Relaxed structures: I4/mmm TiAl3(101) on Fm-3m ZrN(100)

5 cells of TiAl3(101) on 8 of ZrN(100), with [10-1] along [010]; the film is strained by −2.1% and −4.0% in the plane and +2.0% along its normal. The learned potential PET-MAD placed the film on the substrate, for up to three pairs of terminations. DFT then relaxed up to 6 Å on each side of the interface, with the rest of the substrate held and the rest of the film rigid, and the same atoms of each slab alone.

The interface (60 Al, 48 N, 20 Ti and 48 Zr atoms), relaxed in r2SCAN+rVV10:
176
Lattice="-6.4773 6.4773 0 -3.2387 -9.716 0 0 0 40.32" pbc="T T F"
N -6.473 -6.476 6.7
N -3.234 -6.476 6.7
N -9.712 -3.238 6.7
N -6.473 -3.238 6.7
N -3.234 -3.238 6.7
N -6.473 0.001 6.7
N -3.234 0.001 6.7
N -6.473 3.24 6.7
Zr -4.856 -8.096 6.903
Zr -8.095 -4.858 6.903
Zr -4.856 -4.858 6.903
Zr -8.095 -1.619 6.903
Zr -4.856 -1.619 6.903
Zr -1.618 -1.619 6.903
Zr -8.095 1.62 6.903
Zr -4.856 1.62 6.903
Zr -3.239 -6.479 9.088
N -4.856 -4.859 9.055
Zr -6.478 -3.24 9.088
Zr -3.239 -3.24 9.088
N -8.095 -1.62 9.055
N -4.856 -1.62 9.055
N -1.617 -1.62 9.055
Zr -6.478 -0.001 9.088
Zr -3.239 -0.001 9.088
Zr 0 -0.001 9.088
N -8.095 1.619 9.055
N -4.856 1.619 9.055
N -1.617 1.619 9.055
Zr -6.478 3.238 9.088
Zr -3.239 3.237 9.088
N -4.856 4.857 9.055
N -3.239 -6.477 11.364
Zr -4.858 -4.858 11.364
Zr -1.619 -4.858 11.364
N -6.477 -3.239 11.364
N -3.239 -3.239 11.364
Zr -8.097 -1.619 11.364
Zr -4.858 -1.619 11.364
Zr -1.619 -1.619 11.364
N -6.477 0 11.364
N -3.239 0 11.364
N 0 0 11.364
Zr -4.858 1.619 11.364
Zr -1.619 1.619 11.364
N -6.477 3.239 11.364
N -3.239 3.239 11.364
Zr -4.858 4.858 11.364
Zr -3.239 -6.477 13.654
N -4.858 -4.858 13.654
N -1.619 -4.858 13.654
Zr -6.477 -3.239 13.654
Zr -3.239 -3.239 13.654
N -8.097 -1.619 13.654
N -4.858 -1.619 13.654
N -1.619 -1.619 13.654
Zr -6.477 0 13.654
Zr -3.239 0 13.654
Zr 0 0 13.654
N -4.858 1.619 13.654
N -1.619 1.619 13.654
Zr -6.477 3.239 13.654
Zr -3.239 3.239 13.654
N -4.858 4.858 13.654
Zr -1.626 -4.851 15.923
Zr -8.101 -4.849 15.928
Zr -4.836 -1.612 15.926
Zr -1.633 -1.603 15.931
Zr -1.625 1.597 15.925
N -6.476 -6.475 16.003
N -3.243 -6.482 15.992
Zr -4.852 -4.857 15.995
N -9.711 -3.237 16.016
N -6.473 -3.235 15.989
N -3.24 -3.244 16.015
Zr -8.095 -1.63 15.995
N -6.479 0.003 16.003
N -3.244 0.005 16.038
Zr -4.84 1.602 16.004
N -6.471 3.233 15.985
N -1.615 -4.847 18.125
N -1.633 -1.607 18.065
N -4.869 4.858 18.128
N -4.836 -4.847 18.237
N -8.106 -1.641 18.241
N -4.827 -1.615 18.165
N -1.627 1.59 18.165
Zr -3.268 -6.522 18.254
Zr -6.428 -3.206 18.257
Zr -6.453 0.022 18.3
N -4.859 1.623 18.28
Zr -3.262 3.216 18.302
Zr -6.494 3.256 18.27
Zr -3.202 -3.204 18.382
Zr -0.034 -0.035 18.385
Zr -3.198 -0.039 18.483
Al -1.814 -5.078 20.115
Al -7.872 -4.66 20.12
Al -4.944 -1.465 20.25
Al -1.771 1.708 20.25
Ti -4.853 -5.035 20.416
Ti -7.921 -1.618 20.419
Ti -4.875 1.637 20.656
Al -6.797 3.556 20.925
Ti -2.952 -2.983 21.442
Ti -0.258 -0.293 21.439
Al -3.03 -0.211 21.941
Al -3.501 -7.258 22.208
Al -5.702 -2.983 22.201
Al -7.579 1.663 22.51
Al -4.912 4.333 22.513
Al -5.711 -0.261 22.917
Al -2.98 2.473 22.92
Al -3.826 -4.79 23.15
Al -8.172 -2.654 23.151
Al -1.201 -2.044 23.244
Al -3.811 -2.052 23.968
Al -1.201 0.564 23.974
Al -5.674 2.428 24.105
Al -6.329 -4.673 24.204
Al -8.289 -0.157 24.202
Ti -3.819 0.569 24.885
Ti -4.452 -6.591 24.981
Ti -1.874 -3.984 24.951
Ti -6.367 -2.029 24.98
Ti -5.741 5.107 24.951
Al -1.923 -1.319 25.823
Al -4.467 -3.907 25.856
Al -9.052 -2.011 25.853
Al -6.414 0.601 25.857
Al -3.845 3.174 25.858
Al -2.601 -5.824 26.736
Al -7.135 -3.881 26.736
Al -4.544 -1.29 26.736
Al -1.953 1.301 26.736
Al -6.487 3.244 26.736
Al -5.252 -5.766 27.634
Al -2.661 -3.175 27.634
Al -7.195 -1.232 27.634
Al -4.605 1.359 27.634
Al -6.548 5.893 27.634
Ti -3.36 -7.655 28.516
Ti -5.303 -3.121 28.516
Ti -2.712 -0.53 28.516
Ti -7.247 1.413 28.516
Ti -4.656 4.004 28.516
Al -3.406 -5.02 29.394
Al -7.94 -3.077 29.394
Al -0.815 -2.43 29.394
Al -5.349 -0.486 29.394
Al -2.758 2.105 29.394
Al -6.047 -4.97 30.271
Al -3.456 -2.379 30.271
Al -7.99 -0.436 30.271
Al -0.865 0.212 30.271
Al -5.399 2.155 30.271
Al -4.151 -6.865 31.158
Al -1.561 -4.274 31.158
Al -6.095 -2.331 31.158
Al -3.504 0.26 31.158
Al -5.447 4.794 31.158
Ti -4.202 -4.222 32.049
Ti -8.736 -2.279 32.049
Ti -1.611 -1.631 32.049
Ti -6.145 0.312 32.049
Ti -3.554 2.903 32.049
Al -2.247 -6.177 32.948
Al -6.781 -4.234 32.948
Al -4.19 -1.643 32.948
Al -1.599 0.948 32.948
Al -6.133 2.891 32.948
Al -4.764 -6.249 33.702
Al -2.174 -3.658 33.702
Al -6.708 -1.715 33.702
Al -4.117 0.876 33.702
Al -6.06 5.41 33.702

The strained slab of I4/mmm TiAl3(101) alone (60 Al and 20 Ti atoms), relaxed in r2SCAN+rVV10:
80
Lattice="-6.4773 6.4773 0 -3.2387 -9.716 0 0 0 26.88" pbc="T T F"
Al -2.919 -5.512 6.841
Al -7.453 -3.569 6.841
Al -4.863 -0.978 6.841
Al -2.272 1.614 6.841
Al -6.806 3.558 6.841
Ti -5.531 -5.484 7.642
Ti -2.94 -2.893 7.641
Ti -7.475 -0.95 7.642
Ti -0.349 -0.301 7.642
Ti -4.883 1.641 7.642
Al -3.643 -7.372 8.576
Al -5.586 -2.838 8.576
Al -2.995 -0.247 8.575
Al -7.529 1.697 8.575
Al -4.938 4.287 8.576
Al -3.696 -4.726 9.457
Al -8.23 -2.783 9.457
Al -1.105 -2.135 9.456
Al -5.64 -0.192 9.457
Al -3.049 2.399 9.456
Al -6.343 -4.67 10.372
Al -3.752 -2.078 10.372
Al -8.286 -0.135 10.372
Al -1.161 0.512 10.372
Al -5.695 2.456 10.372
Ti -4.449 -6.563 11.268
Ti -1.858 -3.972 11.268
Ti -6.392 -2.029 11.268
Ti -3.802 0.562 11.268
Ti -5.745 5.096 11.268
Al -4.495 -3.923 12.153
Al -9.029 -1.98 12.153
Al -1.904 -1.332 12.153
Al -6.438 0.611 12.153
Al -3.847 3.202 12.153
Al -2.595 -5.82 13.042
Al -7.129 -3.877 13.042
Al -4.538 -1.286 13.042
Al -1.947 1.305 13.042
Al -6.481 3.248 13.042
Al -5.246 -5.762 13.939
Al -2.655 -3.171 13.939
Al -7.189 -1.228 13.939
Al -4.598 1.363 13.939
Al -6.542 5.897 13.939
Ti -3.354 -7.652 14.821
Ti -5.297 -3.118 14.821
Ti -2.706 -0.527 14.821
Ti -7.24 1.417 14.821
Ti -4.65 4.008 14.821
Al -3.4 -5.017 15.7
Al -7.934 -3.074 15.7
Al -0.809 -2.426 15.7
Al -5.343 -0.483 15.7
Al -2.752 2.108 15.7
Al -6.04 -4.966 16.577
Al -3.45 -2.375 16.577
Al -7.984 -0.432 16.577
Al -0.859 0.216 16.577
Al -5.393 2.159 16.577
Al -4.145 -6.861 17.464
Al -1.554 -4.27 17.464
Al -6.089 -2.327 17.464
Al -3.498 0.264 17.464
Al -5.441 4.798 17.464
Ti -4.196 -4.219 18.354
Ti -8.73 -2.275 18.354
Ti -1.605 -1.628 18.354
Ti -6.139 0.316 18.354
Ti -3.548 2.906 18.354
Al -2.241 -6.173 19.253
Al -6.775 -4.23 19.253
Al -4.184 -1.639 19.253
Al -1.593 0.952 19.253
Al -6.127 2.895 19.253
Al -4.758 -6.245 20.008
Al -2.167 -3.654 20.008
Al -6.702 -1.711 20.008
Al -4.111 0.88 20.008
Al -6.054 5.414 20.008

The interface (60 Al, 48 N, 20 Ti and 48 Zr atoms), relaxed in r2SCAN+rVV10:
176
Lattice="-6.4773 6.4773 0 -3.2387 -9.716 0 0 0 40.32" pbc="T T F"
N -6.473 -6.476 6.784
N -3.234 -6.476 6.784
N -9.712 -3.238 6.784
N -6.473 -3.238 6.784
N -3.234 -3.238 6.784
N -6.473 0.001 6.784
N -3.234 0.001 6.784
N -6.473 3.24 6.784
Zr -4.856 -8.096 6.988
Zr -8.095 -4.858 6.988
Zr -4.856 -4.858 6.988
Zr -8.095 -1.619 6.988
Zr -4.856 -1.619 6.988
Zr -1.618 -1.619 6.988
Zr -8.095 1.62 6.988
Zr -4.856 1.62 6.988
N -4.856 -4.859 9.139
N -8.095 -1.62 9.139
N -4.856 -1.62 9.139
N -1.617 -1.62 9.139
N -8.095 1.619 9.139
N -4.856 1.619 9.139
N -1.617 1.619 9.139
N -4.856 4.857 9.139
Zr -3.239 -6.479 9.172
Zr -6.478 -3.24 9.172
Zr -3.239 -3.24 9.172
Zr -6.478 -0.001 9.172
Zr -3.239 -0.001 9.172
Zr 0 -0.001 9.172
Zr -6.478 3.238 9.172
Zr -3.239 3.237 9.172
N -3.239 -6.477 11.449
Zr -4.858 -4.858 11.449
Zr -1.619 -4.858 11.449
N -6.477 -3.239 11.449
N -3.239 -3.239 11.449
Zr -8.097 -1.619 11.449
Zr -4.858 -1.619 11.449
Zr -1.619 -1.619 11.449
N -6.477 0 11.449
N -3.239 0 11.449
N 0 0 11.449
Zr -4.858 1.619 11.449
Zr -1.619 1.619 11.449
N -6.477 3.239 11.449
N -3.239 3.239 11.449
Zr -4.858 4.858 11.449
Zr -3.239 -6.477 13.739
N -4.858 -4.858 13.739
N -1.619 -4.858 13.739
Zr -6.477 -3.239 13.739
Zr -3.239 -3.239 13.739
N -8.097 -1.619 13.739
N -4.858 -1.619 13.739
N -1.619 -1.619 13.739
Zr -6.477 0 13.739
Zr -3.239 0 13.739
Zr 0 0 13.739
N -4.858 1.619 13.739
N -1.619 1.619 13.739
Zr -6.477 3.239 13.739
Zr -3.239 3.239 13.739
N -4.858 4.858 13.739
N -3.233 -6.481 16.025
Zr -8.095 -1.616 16.018
Zr -4.852 -1.621 16.013
Zr -1.619 -1.608 16.042
Zr -8.09 1.627 15.984
Zr -4.871 1.619 16.049
Zr -1.63 1.619 15.988
Zr -4.851 4.847 16.013
N -3.237 -9.713 16.082
Zr -4.855 -4.86 16.066
N -6.47 -3.248 16.067
N -3.235 -3.233 16.088
N -6.478 -0.002 16.086
N -3.236 -0.006 16.058
N -6.474 3.244 16.062
N -3.241 3.236 16.086
N -8.086 1.623 18.224
N -1.616 1.606 18.233
Zr -3.297 -6.416 18.303
N -4.86 -4.852 18.34
Zr -6.436 -3.276 18.342
N -8.08 -1.636 18.272
N -4.842 -1.631 18.268
N -1.605 -1.574 18.298
Zr -3.267 0.06 18.309
N -4.902 1.605 18.302
Zr -6.526 3.257 18.31
N -4.849 4.849 18.264
Zr -3.222 -9.622 18.365
Zr -6.399 -6.541 18.405
Zr -3.173 -3.32 18.406
Zr -6.572 -0.009 18.362
Al -7.745 -4.944 20.224
Al -4.768 -1.969 20.226
Al -1.557 -1.143 20.237
Al -5.349 1.553 20.248
Al -8.386 -1.328 20.264
Ti -4.833 -4.893 20.566
Al -4.672 -7.888 20.679
Al -1.85 -5.049 20.714
Al -6.692 -3.023 21.373
Al -3.727 -0.141 21.406
Al -6.33 3.731 21.412
Ti -9.284 -3.211 21.931
Ti -6.509 -0.436 21.934
Ti -2.338 -2.611 22.095
Ti -3.855 2.344 22.082
Al -2.772 -6.947 22.75
Al -7.412 -4.929 23.009
Al -4.788 -2.307 23.012
Al -2.026 0.394 23.059
Al -6.875 2.028 23.059
Al -5.297 -6.582 23.745
Al -3.133 -4.423 23.743
Al -7.432 -2.283 23.838
Al -4.801 0.384 23.867
Al -6.857 4.803 23.874
Al -2.943 -1.601 24.747
Al -4.882 2.943 24.749
Al -3.508 -8.698 24.771
Al -7.498 0.269 24.773
Al -5.571 -4.146 24.88
Ti -8.169 -4.157 25.631
Ti -5.558 -1.545 25.628
Ti -2.934 1.098 25.608
Ti -7.574 2.935 25.61
Ti -3.617 -6.103 25.695
Al -6.26 -6.047 26.54
Al -3.669 -3.456 26.54
Al -8.203 -1.513 26.54
Al -1.078 -0.865 26.54
Al -5.612 1.078 26.54
Al -4.372 -7.933 27.433
Al -1.781 -5.342 27.433
Al -6.315 -3.399 27.433
Al -3.724 -0.808 27.433
Al -5.668 3.726 27.433
Al -4.433 -5.284 28.33
Al -8.967 -3.341 28.33
Al -1.842 -2.693 28.33
Al -6.376 -0.75 28.33
Al -3.785 1.841 28.33
Ti -2.532 -7.183 29.194
Ti -7.066 -5.24 29.194
Ti -4.475 -2.649 29.194
Ti -1.884 -0.058 29.194
Ti -6.419 1.885 29.194
Al -5.173 -7.134 30.089
Al -2.582 -4.543 30.089
Al -7.117 -2.6 30.089
Al -4.526 -0.009 30.089
Al -6.469 4.525 30.089
Al -3.289 -9.014 30.977
Al -5.233 -4.48 30.977
Al -2.642 -1.889 30.977
Al -7.176 0.054 30.977
Al -4.585 2.645 30.977
Al -3.338 -6.372 31.892
Al -7.872 -4.428 31.892
Al -5.281 -1.838 31.892
Al -2.69 0.753 31.892
Al -7.224 2.697 31.892
Ti -5.969 -6.332 32.771
Ti -3.378 -3.741 32.771
Ti -7.913 -1.798 32.771
Ti -0.788 -1.15 32.771
Ti -5.322 0.793 32.771
Al -4.041 -8.262 33.612
Al -5.984 -3.728 33.612
Al -3.393 -1.137 33.612
Al -7.927 0.806 33.612
Al -5.336 3.397 33.612

The strained slab of I4/mmm TiAl3(101) alone (60 Al and 20 Ti atoms), relaxed in r2SCAN+rVV10:
80
Lattice="-6.4773 6.4773 0 -3.2387 -9.716 0 0 0 26.88" pbc="T T F"
Al -6.767 -5.535 6.854
Al -4.176 -2.944 6.854
Al -8.71 -1.001 6.854
Al -1.585 -0.354 6.854
Al -6.119 1.59 6.854
Al -4.727 -7.573 7.601
Al -2.136 -4.982 7.601
Al -6.67 -3.039 7.601
Al -4.08 -0.448 7.601
Al -6.023 4.086 7.601
Ti -4.71 -5.005 8.481
Ti -9.244 -3.061 8.481
Ti -2.119 -2.413 8.481
Ti -6.654 -0.47 8.481
Ti -4.063 2.121 8.481
Al -2.823 -6.89 9.396
Al -7.357 -4.947 9.396
Al -4.766 -2.356 9.396
Al -2.175 0.235 9.396
Al -6.709 2.178 9.396
Al -5.465 -6.833 10.27
Al -2.874 -4.242 10.27
Al -7.408 -2.299 10.27
Al -4.817 0.292 10.27
Al -6.761 4.826 10.27
Al -3.563 -8.737 11.166
Al -5.506 -4.203 11.166
Al -2.915 -1.612 11.166
Al -7.449 0.331 11.166
Al -4.858 2.922 11.166
Ti -3.612 -6.096 12.047
Ti -8.146 -4.153 12.047
Ti -5.556 -1.562 12.047
Ti -2.965 1.029 12.047
Ti -7.499 2.972 12.047
Al -6.247 -6.053 12.936
Al -3.656 -3.462 12.936
Al -8.191 -1.518 12.936
Al -1.065 -0.871 12.936
Al -5.6 1.072 12.936
Al -4.36 -7.939 13.829
Al -6.303 -3.404 13.829
Al -3.712 -0.813 13.829
Al -8.246 1.13 13.829
Al -5.655 3.721 13.829
Al -4.42 -5.29 14.726
Al -8.954 -3.346 14.726
Al -1.829 -2.699 14.726
Al -6.364 -0.755 14.726
Al -3.773 1.835 14.726
Ti -2.52 -7.188 15.59
Ti -7.054 -5.245 15.59
Ti -4.463 -2.654 15.59
Ti -1.872 -0.063 15.59
Ti -6.406 1.88 15.59
Al -5.161 -7.14 16.485
Al -2.57 -4.549 16.485
Al -7.104 -2.605 16.485
Al -4.513 -0.015 16.485
Al -6.456 4.52 16.485
Al -3.277 -9.02 17.373
Al -5.22 -4.486 17.373
Al -2.629 -1.895 17.373
Al -7.163 0.048 17.373
Al -4.572 2.639 17.373
Al -3.325 -6.377 18.288
Al -7.859 -4.434 18.288
Al -5.269 -1.843 18.288
Al -2.678 0.748 18.288
Al -7.212 2.691 18.288
Ti -5.957 -6.337 19.167
Ti -3.366 -3.746 19.167
Ti -7.9 -1.803 19.167
Ti -0.775 -1.155 19.167
Ti -5.309 0.788 19.167
Al -4.028 -8.267 20.008
Al -5.971 -3.733 20.008
Al -3.381 -1.142 20.008
Al -7.915 0.801 20.008
Al -5.324 3.392 20.008
